Relaxed crystal structures

Hf2NbC (R-3m), relaxed in r2SCAN:
{"group": "R-3m", "cell": {"a": 3.19, "c": 22.994}, "sites": [["Hf", "6c", 0, 0, 0.2239], ["Nb", "3a", 0, 0, 0], ["C", "3b", 0, 0, 0.5]]}

Zr2NbC (C2/m), relaxed in r2SCAN:
{"group": "C2/m", "cell": {"a": 5.522, "b": 3.259, "c": 8.12, "beta": 107.72}, "sites": [["Zr", "4i", 0.4093, 0, 0.6716], ["Nb", "2a", 0, 0, 0], ["C", "2c", 0, 0, 0.5]]}

Zr2TaC (R-3m), relaxed in r2SCAN:
{"group": "R-3m", "cell": {"a": 3.219, "c": 23.182}, "sites": [["Zr", "6c", 0, 0, 0.2244], ["Ta", "3a", 0, 0, 0], ["C", "3b", 0, 0, 0.5]]}

Ti2TaC (C2/m), relaxed in r2SCAN:
{"group": "C2/m", "cell": {"a": 5.109, "b": 3.057, "c": 7.605, "beta": 106.22}, "sites": [["Ti", "4i", 0.4012, 0, 0.6631], ["Ta", "2a", 0, 0, 0], ["C", "2c", 0, 0, 0.5]]}

HfZr2C (R-3m), relaxed in r2SCAN:
{"group": "R-3m", "cell": {"a": 3.283, "c": 23.917}, "sites": [["Zr", "6c", 0, 0, 0.2216], ["Hf", "3a", 0, 0, 0], ["C", "3b", 0, 0, 0.5]]}
